Relaxed structures from a DFT study of SiH2Cl2 adsorbed on Ru(0001), with a quarter layer of O in hcp hollows (2×2)

They can include metastable forms and reference structures, such as a clean host or a free molecule. Learned potentials proposed many of the starting structures, and made any amorphous part.

A slab (Cl2H2O4Ru64Si), relaxed in r2SCAN+rVV10 with the first 32 atoms held:
73
Lattice="10.788 0 0 -5.394 9.3427 0 0 0 28" pbc="T T F"
Ru 0 1.557 5
Ru 2.697 1.557 5
Ru 5.394 1.557 5
Ru 8.091 1.557 5
Ru -1.349 3.893 5
Ru 1.349 3.893 5
Ru 4.045 3.893 5
Ru 6.743 3.893 5
Ru -2.697 6.229 5
Ru 0 6.229 5
Ru 2.697 6.229 5
Ru 5.394 6.229 5
Ru -4.045 8.564 5
Ru -1.349 8.564 5
Ru 1.349 8.564 5
Ru 4.045 8.564 5
Ru 1.349 0.779 7.126
Ru 4.045 0.779 7.126
Ru 6.743 0.779 7.126
Ru 9.44 0.779 7.126
Ru 0 3.114 7.126
Ru 2.697 3.114 7.126
Ru 5.394 3.114 7.126
Ru 8.091 3.114 7.126
Ru -1.349 5.45 7.126
Ru 1.349 5.45 7.126
Ru 4.045 5.45 7.126
Ru 6.743 5.45 7.126
Ru -2.697 7.786 7.126
Ru 0 7.786 7.126
Ru 2.697 7.786 7.126
Ru 5.394 7.786 7.126
Ru 0.009 1.558 9.202
Ru 5.401 1.554 9.22
Ru -2.693 6.223 9.215
Ru 2.698 6.229 9.223
Ru 2.708 1.528 9.266
Ru 8.107 1.523 9.29
Ru -1.327 3.893 9.271
Ru 1.33 3.91 9.263
Ru 4.07 3.904 9.275
Ru 6.724 3.905 9.282
Ru 0.003 6.196 9.266
Ru 5.399 6.207 9.27
Ru -4.027 8.569 9.264
Ru -1.374 8.573 9.267
Ru 1.375 8.571 9.261
Ru 4.029 8.583 9.252
Ru 1.435 0.74 11.343
Ru 2.692 3.112 11.266
Ru 8.088 3.119 11.326
Ru 0.017 3.204 11.341
Ru 5.376 3.212 11.347
Ru -1.254 5.401 11.342
Ru -0.005 7.78 11.262
Ru 2.678 7.849 11.338
Ru 5.39 7.786 11.299
Ru 3.953 0.732 11.353
Ru 6.762 0.72 11.366
Ru 9.365 0.75 11.424
Ru 1.262 5.407 11.355
Ru 4.118 5.394 11.357
Ru 6.662 5.402 11.359
Ru -2.687 7.877 11.351
O 0.096 1.596 12.499
O 5.328 1.588 12.487
O -2.664 6.213 12.459
O 2.682 6.214 12.48
Si 8.377 0.952 13.595
Cl 5.465 7.517 13.591
Cl 8.107 3.102 13.831
H 7.057 0.444 14.065
H 9.379 0.642 14.639

A slab (Cl2H2O4Ru64Si), relaxed in r2SCAN+rVV10 with the first 32 atoms held:
73
Lattice="10.788 0 0 -5.394 9.3427 0 0 0 28" pbc="T T F"
Ru 0 1.557 5
Ru 2.697 1.557 5
Ru 5.394 1.557 5
Ru 8.091 1.557 5
Ru -1.349 3.893 5
Ru 1.349 3.893 5
Ru 4.045 3.893 5
Ru 6.743 3.893 5
Ru -2.697 6.229 5
Ru 0 6.229 5
Ru 2.697 6.229 5
Ru 5.394 6.229 5
Ru -4.045 8.564 5
Ru -1.349 8.564 5
Ru 1.349 8.564 5
Ru 4.045 8.564 5
Ru 1.349 0.779 7.126
Ru 4.045 0.779 7.126
Ru 6.743 0.779 7.126
Ru 9.44 0.779 7.126
Ru 0 3.114 7.126
Ru 2.697 3.114 7.126
Ru 5.394 3.114 7.126
Ru 8.091 3.114 7.126
Ru -1.349 5.45 7.126
Ru 1.349 5.45 7.126
Ru 4.045 5.45 7.126
Ru 6.743 5.45 7.126
Ru -2.697 7.786 7.126
Ru 0 7.786 7.126
Ru 2.697 7.786 7.126
Ru 5.394 7.786 7.126
Ru 0.002 1.559 9.226
Ru 5.409 1.551 9.223
Ru -1.324 3.886 9.228
Ru -2.694 6.229 9.224
Ru 0.014 6.217 9.246
Ru 2.699 6.222 9.228
Ru -4.047 8.578 9.234
Ru -1.349 8.582 9.243
Ru 2.707 1.524 9.263
Ru 8.1 1.538 9.293
Ru 1.33 3.913 9.256
Ru 4.081 3.904 9.27
Ru 6.721 3.901 9.252
Ru 5.406 6.209 9.276
Ru 1.363 8.553 9.295
Ru 4.022 8.572 9.275
Ru 1.434 0.772 11.333
Ru 4.001 0.781 11.348
Ru 2.703 3.126 11.258
Ru 8.099 3.132 11.257
Ru 0.02 3.196 11.325
Ru -1.338 5.379 11.28
Ru 1.248 5.371 11.334
Ru 6.767 5.426 11.348
Ru -0.036 7.745 11.323
Ru -2.71 7.824 11.327
Ru 5.405 7.776 11.302
Ru 6.801 0.735 11.355
Ru 9.38 0.742 11.422
Ru 5.389 3.176 11.358
Ru 4.16 5.367 11.352
Ru 2.695 7.836 11.409
O 2.678 6.087 12.449
O 0.062 1.646 12.488
O 5.429 1.558 12.519
H -2.697 9.226 12.464
O -2.496 5.166 13.071
Cl 4.196 8.465 13.32
Si -2.423 6.789 13.39
Cl -0.327 7.352 13.846
H -3.065 7.092 14.691

A slab (Cl2H2O4Ru64Si), relaxed in r2SCAN+rVV10 with the first 32 atoms held:
73
Lattice="10.788 0 0 -5.394 9.3427 0 0 0 28" pbc="T T F"
Ru 0 1.557 5
Ru 2.697 1.557 5
Ru 5.394 1.557 5
Ru 8.091 1.557 5
Ru -1.349 3.893 5
Ru 1.349 3.893 5
Ru 4.045 3.893 5
Ru 6.743 3.893 5
Ru -2.697 6.229 5
Ru 0 6.229 5
Ru 2.697 6.229 5
Ru 5.394 6.229 5
Ru -4.045 8.564 5
Ru -1.349 8.564 5
Ru 1.349 8.564 5
Ru 4.045 8.564 5
Ru 1.349 0.779 7.126
Ru 4.045 0.779 7.126
Ru 6.743 0.779 7.126
Ru 9.44 0.779 7.126
Ru 0 3.114 7.126
Ru 2.697 3.114 7.126
Ru 5.394 3.114 7.126
Ru 8.091 3.114 7.126
Ru -1.349 5.45 7.126
Ru 1.349 5.45 7.126
Ru 4.045 5.45 7.126
Ru 6.743 5.45 7.126
Ru -2.697 7.786 7.126
Ru 0 7.786 7.126
Ru 2.697 7.786 7.126
Ru 5.394 7.786 7.126
Ru 0.007 1.554 9.214
Ru 5.401 1.553 9.215
Ru -2.69 6.225 9.214
Ru 2.703 6.225 9.213
Ru 2.703 1.528 9.271
Ru 8.097 1.53 9.273
Ru -1.324 3.901 9.277
Ru 1.322 3.908 9.27
Ru 4.073 3.905 9.271
Ru 6.719 3.907 9.273
Ru 0.004 6.199 9.273
Ru 5.399 6.199 9.273
Ru -4.016 8.575 9.272
Ru -1.374 8.58 9.268
Ru 1.376 8.573 9.27
Ru 4.021 8.579 9.269
Ru 2.697 3.114 11.265
Ru 8.081 3.11 11.311
Ru -0.001 7.787 11.264
Ru 5.395 7.788 11.267
Ru 1.435 0.73 11.363
Ru 3.971 0.737 11.364
Ru 6.822 0.718 11.351
Ru 9.369 0.723 11.354
Ru 0.012 3.202 11.355
Ru 5.382 3.205 11.351
Ru -1.258 5.412 11.357
Ru 1.273 5.407 11.363
Ru 4.128 5.402 11.363
Ru 6.66 5.416 11.356
Ru -2.696 7.877 11.362
Ru 2.697 7.871 11.361
O 0.004 1.553 12.487
O 5.411 1.565 12.506
O -2.69 6.226 12.487
O 2.704 6.226 12.496
Cl 8.171 3.223 13.866
H 7.115 0.553 14.339
Si 6.953 1.885 14.943
H 5.599 2.448 15.003
Cl 7.749 1.876 16.818

A slab (Cl2H2O4Ru64Si), relaxed in r2SCAN+rVV10 with the first 32 atoms held:
73
Lattice="10.788 0 0 -5.394 9.3427 0 0 0 28" pbc="T T F"
Ru 0 1.557 5
Ru 2.697 1.557 5
Ru 5.394 1.557 5
Ru 8.091 1.557 5
Ru -1.349 3.893 5
Ru 1.349 3.893 5
Ru 4.045 3.893 5
Ru 6.743 3.893 5
Ru -2.697 6.229 5
Ru 0 6.229 5
Ru 2.697 6.229 5
Ru 5.394 6.229 5
Ru -4.045 8.564 5
Ru -1.349 8.564 5
Ru 1.349 8.564 5
Ru 4.045 8.564 5
Ru 1.349 0.779 7.126
Ru 4.045 0.779 7.126
Ru 6.743 0.779 7.126
Ru 9.44 0.779 7.126
Ru 0 3.114 7.126
Ru 2.697 3.114 7.126
Ru 5.394 3.114 7.126
Ru 8.091 3.114 7.126
Ru -1.349 5.45 7.126
Ru 1.349 5.45 7.126
Ru 4.045 5.45 7.126
Ru 6.743 5.45 7.126
Ru -2.697 7.786 7.126
Ru 0 7.786 7.126
Ru 2.697 7.786 7.126
Ru 5.394 7.786 7.126
Ru 0.007 1.553 9.214
Ru 5.401 1.553 9.214
Ru -2.69 6.225 9.215
Ru 2.704 6.225 9.214
Ru 2.703 1.528 9.272
Ru 8.096 1.527 9.273
Ru -1.32 3.903 9.272
Ru 1.323 3.908 9.27
Ru 4.074 3.904 9.271
Ru 6.718 3.908 9.267
Ru 0.006 6.201 9.276
Ru 5.399 6.199 9.27
Ru -4.019 8.576 9.27
Ru -1.372 8.579 9.273
Ru 1.373 8.573 9.277
Ru 4.019 8.579 9.27
Ru 2.698 3.116 11.266
Ru 8.09 3.116 11.265
Ru -0.008 7.782 11.312
Ru 5.393 7.785 11.265
Ru 1.432 0.732 11.36
Ru 3.963 0.745 11.356
Ru 6.833 0.741 11.357
Ru 9.365 0.735 11.364
Ru 0 3.199 11.364
Ru 5.394 3.204 11.362
Ru -1.267 5.388 11.354
Ru 1.278 5.395 11.356
Ru 4.132 5.401 11.363
Ru 6.667 5.405 11.361
Ru -2.709 7.875 11.353
Ru 2.71 7.873 11.355
O 0.008 1.552 12.499
O 5.4 1.554 12.489
O -2.682 6.225 12.494
O 2.703 6.225 12.49
Cl 0.181 7.878 13.888
H -1.568 5.724 14.79
Cl -2.994 8.268 14.981
Si -1.321 7.128 15.137
H -0.749 7.319 16.48

A slab (Cl2H2O4Ru64Si), relaxed in rev-vdW-DF2 with the first 32 atoms held:
73
Lattice="10.8452 0 0 -5.4226 9.3922 0 0 0 28.1484" pbc="T T F"
Ru 0 1.565 5.027
Ru 2.711 1.565 5.027
Ru 5.423 1.565 5.027
Ru 8.134 1.565 5.027
Ru -1.356 3.914 5.027
Ru 1.356 3.914 5.027
Ru 4.066 3.914 5.027
Ru 6.779 3.914 5.027
Ru -2.711 6.262 5.027
Ru 0 6.262 5.027
Ru 2.711 6.262 5.027
Ru 5.423 6.262 5.027
Ru -4.066 8.609 5.027
Ru -1.356 8.609 5.027
Ru 1.356 8.609 5.027
Ru 4.066 8.609 5.027
Ru 1.356 0.783 7.164
Ru 4.066 0.783 7.164
Ru 6.779 0.783 7.164
Ru 9.49 0.783 7.164
Ru 0 3.131 7.164
Ru 2.711 3.131 7.164
Ru 5.423 3.131 7.164
Ru 8.134 3.131 7.164
Ru -1.356 5.479 7.164
Ru 1.356 5.479 7.164
Ru 4.066 5.479 7.164
Ru 6.779 5.479 7.164
Ru -2.711 7.827 7.164
Ru 0 7.827 7.164
Ru 2.711 7.827 7.164
Ru 5.423 7.827 7.164
Ru 2.715 1.542 9.325
Ru 8.139 1.538 9.316
Ru 0.006 1.562 9.266
Ru 5.428 1.561 9.264
Ru -1.329 3.924 9.319
Ru 1.335 3.925 9.323
Ru 4.093 3.924 9.322
Ru 6.754 3.926 9.315
Ru 0.003 6.233 9.319
Ru 5.425 6.235 9.318
Ru -2.705 6.258 9.265
Ru 2.717 6.258 9.264
Ru -4.041 8.62 9.319
Ru -1.38 8.623 9.316
Ru 1.381 8.62 9.316
Ru 4.044 8.623 9.314
Ru 8.132 3.131 11.326
Ru 0 7.828 11.327
Ru 5.421 7.827 11.327
Ru 1.431 0.724 11.416
Ru 3.997 0.727 11.413
Ru 6.863 0.734 11.42
Ru 9.414 0.74 11.421
Ru 2.715 3.134 11.381
Ru -0.013 3.215 11.415
Ru 5.436 3.215 11.415
Ru -1.275 5.431 11.422
Ru 1.273 5.447 11.413
Ru 4.156 5.444 11.417
Ru 6.707 5.438 11.42
Ru -2.713 7.911 11.422
Ru 2.71 7.915 11.419
O 0.007 1.562 12.559
O 5.427 1.55 12.555
O -2.707 6.257 12.564
O 2.707 6.262 12.556
Cl 2.597 3.066 13.942
H 5.475 3.267 14.476
H 4.233 5.443 14.472
Si 4.26 4.017 14.857
Cl 3.921 3.825 16.871

A slab (Cl2H2O4Ru64Si), relaxed in vdW-DF2 with the first 32 atoms held:
73
Lattice="11.1785 0 0 -5.5893 9.6809 0 0 0 29.0136" pbc="T T F"
Ru 0 1.613 5.181
Ru 2.795 1.613 5.181
Ru 5.589 1.613 5.181
Ru 8.384 1.613 5.181
Ru -1.398 4.034 5.181
Ru 1.398 4.034 5.181
Ru 4.191 4.034 5.181
Ru 6.987 4.034 5.181
Ru -2.795 6.455 5.181
Ru 0 6.455 5.181
Ru 2.795 6.455 5.181
Ru 5.589 6.455 5.181
Ru -4.191 8.874 5.181
Ru -1.398 8.874 5.181
Ru 1.398 8.874 5.181
Ru 4.191 8.874 5.181
Ru 1.398 0.807 7.384
Ru 4.191 0.807 7.384
Ru 6.987 0.807 7.384
Ru 9.782 0.807 7.384
Ru 0 3.227 7.384
Ru 2.795 3.227 7.384
Ru 5.589 3.227 7.384
Ru 8.384 3.227 7.384
Ru -1.398 5.647 7.384
Ru 1.398 5.647 7.384
Ru 4.191 5.647 7.384
Ru 6.987 5.647 7.384
Ru -2.795 8.068 7.384
Ru 0 8.068 7.384
Ru 2.795 8.068 7.384
Ru 5.589 8.068 7.384
Ru 0.006 1.61 9.543
Ru 5.594 1.609 9.541
Ru -2.789 6.451 9.541
Ru 2.799 6.451 9.541
Ru 2.799 1.585 9.617
Ru 8.388 1.579 9.607
Ru -1.366 4.047 9.609
Ru 1.371 4.048 9.613
Ru 4.22 4.045 9.615
Ru 6.957 4.05 9.603
Ru 0.004 6.42 9.61
Ru 5.593 6.421 9.607
Ru -4.161 8.888 9.609
Ru -1.427 8.892 9.605
Ru 1.428 8.887 9.608
Ru 4.162 8.891 9.603
Ru 2.794 3.229 11.713
Ru 8.381 3.227 11.666
Ru -0.001 8.069 11.668
Ru 5.587 8.068 11.666
Ru 1.489 0.739 11.772
Ru 4.108 0.745 11.771
Ru 7.084 0.751 11.779
Ru 9.691 0.756 11.778
Ru -0.014 3.329 11.77
Ru 5.601 3.329 11.767
Ru -1.303 5.592 11.779
Ru 1.302 5.607 11.771
Ru 4.295 5.602 11.769
Ru 6.9 5.599 11.776
Ru -2.796 8.167 11.778
Ru 2.793 8.17 11.777
O 0.009 1.611 12.898
O 5.592 1.611 12.901
O -2.789 6.449 12.908
O 2.8 6.448 12.901
Cl 2.612 3.133 14.567
H 4.266 5.475 15.126
H 5.461 3.311 15.179
Si 4.256 4.067 15.536
Cl 3.919 3.933 17.573

A slab (Cl2H2O4Ru64Si), relaxed in rev-vdW-DF2 with the first 32 atoms held:
73
Lattice="10.8452 0 0 -5.4226 9.3922 0 0 0 28.1484" pbc="T T F"
Ru 0 1.565 5.027
Ru 2.711 1.565 5.027
Ru 5.423 1.565 5.027
Ru 8.134 1.565 5.027
Ru -1.356 3.914 5.027
Ru 1.356 3.914 5.027
Ru 4.066 3.914 5.027
Ru 6.779 3.914 5.027
Ru -2.711 6.262 5.027
Ru 0 6.262 5.027
Ru 2.711 6.262 5.027
Ru 5.423 6.262 5.027
Ru -4.066 8.609 5.027
Ru -1.356 8.609 5.027
Ru 1.356 8.609 5.027
Ru 4.066 8.609 5.027
Ru 1.356 0.783 7.164
Ru 4.066 0.783 7.164
Ru 6.779 0.783 7.164
Ru 9.49 0.783 7.164
Ru 0 3.131 7.164
Ru 2.711 3.131 7.164
Ru 5.423 3.131 7.164
Ru 8.134 3.131 7.164
Ru -1.356 5.479 7.164
Ru 1.356 5.479 7.164
Ru 4.066 5.479 7.164
Ru 6.779 5.479 7.164
Ru -2.711 7.827 7.164
Ru 0 7.827 7.164
Ru 2.711 7.827 7.164
Ru 5.423 7.827 7.164
Ru 2.72 1.535 9.31
Ru 8.142 1.548 9.34
Ru 0.001 1.567 9.274
Ru 5.437 1.56 9.27
Ru -1.333 3.907 9.277
Ru 1.338 3.933 9.302
Ru 4.1 3.925 9.316
Ru 6.759 3.921 9.302
Ru 5.434 6.244 9.324
Ru -2.708 6.262 9.272
Ru 0.012 6.252 9.295
Ru 2.714 6.256 9.277
Ru -4.071 8.624 9.283
Ru -1.353 8.627 9.291
Ru 1.368 8.599 9.343
Ru 4.046 8.617 9.323
Ru 2.716 3.143 11.319
Ru 8.142 3.146 11.319
Ru -1.347 5.41 11.34
Ru 6.836 0.741 11.415
Ru 1.437 0.778 11.394
Ru 4.026 0.788 11.407
Ru 0.019 3.211 11.385
Ru 5.416 3.191 11.417
Ru 1.258 5.401 11.393
Ru 4.177 5.397 11.411
Ru 6.804 5.459 11.406
Ru -0.037 7.788 11.386
Ru 5.435 7.816 11.366
Ru -2.724 7.863 11.381
Ru 9.428 0.749 11.479
Ru 2.708 7.879 11.466
O 2.692 6.124 12.518
H -2.711 9.282 12.522
O 5.46 1.568 12.589
O 0.059 1.653 12.557
O -2.512 5.198 13.135
Cl 4.225 8.507 13.38
Si -2.447 6.836 13.46
Cl -0.325 7.409 13.899
H -3.079 7.125 14.78

A slab (Cl2H2O4Ru64Si), relaxed in vdW-DF2 with the first 32 atoms held:
73
Lattice="11.1785 0 0 -5.5893 9.6809 0 0 0 29.0136" pbc="T T F"
Ru 0 1.613 5.181
Ru 2.795 1.613 5.181
Ru 5.589 1.613 5.181
Ru 8.384 1.613 5.181
Ru -1.398 4.034 5.181
Ru 1.398 4.034 5.181
Ru 4.191 4.034 5.181
Ru 6.987 4.034 5.181
Ru -2.795 6.455 5.181
Ru 0 6.455 5.181
Ru 2.795 6.455 5.181
Ru 5.589 6.455 5.181
Ru -4.191 8.874 5.181
Ru -1.398 8.874 5.181
Ru 1.398 8.874 5.181
Ru 4.191 8.874 5.181
Ru 1.398 0.807 7.384
Ru 4.191 0.807 7.384
Ru 6.987 0.807 7.384
Ru 9.782 0.807 7.384
Ru 0 3.227 7.384
Ru 2.795 3.227 7.384
Ru 5.589 3.227 7.384
Ru 8.384 3.227 7.384
Ru -1.398 5.647 7.384
Ru 1.398 5.647 7.384
Ru 4.191 5.647 7.384
Ru 6.987 5.647 7.384
Ru -2.795 8.068 7.384
Ru 0 8.068 7.384
Ru 2.795 8.068 7.384
Ru 5.589 8.068 7.384
Ru 5.604 1.608 9.547
Ru 0.001 1.613 9.553
Ru 2.803 1.577 9.598
Ru 8.391 1.587 9.627
Ru -1.372 4.026 9.562
Ru 6.963 4.045 9.586
Ru 1.374 4.058 9.588
Ru 4.231 4.05 9.605
Ru 0.011 6.44 9.585
Ru 5.606 6.431 9.614
Ru -2.789 6.458 9.562
Ru 2.799 6.45 9.554
Ru -4.19 8.89 9.568
Ru -1.4 8.893 9.582
Ru 1.413 8.862 9.637
Ru 4.168 8.881 9.611
Ru 1.494 0.796 11.745
Ru 2.799 3.243 11.656
Ru 8.389 3.234 11.651
Ru 0.014 3.327 11.736
Ru -1.379 5.565 11.697
Ru 1.278 5.562 11.748
Ru -0.036 8.031 11.726
Ru 5.606 8.056 11.704
Ru 4.143 0.813 11.755
Ru 7.067 0.751 11.771
Ru 9.7 0.764 11.828
Ru 5.589 3.307 11.77
Ru 4.327 5.557 11.768
Ru 7.006 5.625 11.754
Ru -2.805 8.12 11.758
Ru 2.79 8.136 11.816
O 2.776 6.313 12.842
O 5.635 1.62 12.924
O 0.054 1.704 12.882
H -2.8 9.58 12.876
O -2.533 5.474 13.561
Si -2.497 7.103 13.911
Cl 4.486 8.691 13.863
Cl -0.38 7.685 14.407
H -3.183 7.4 15.19
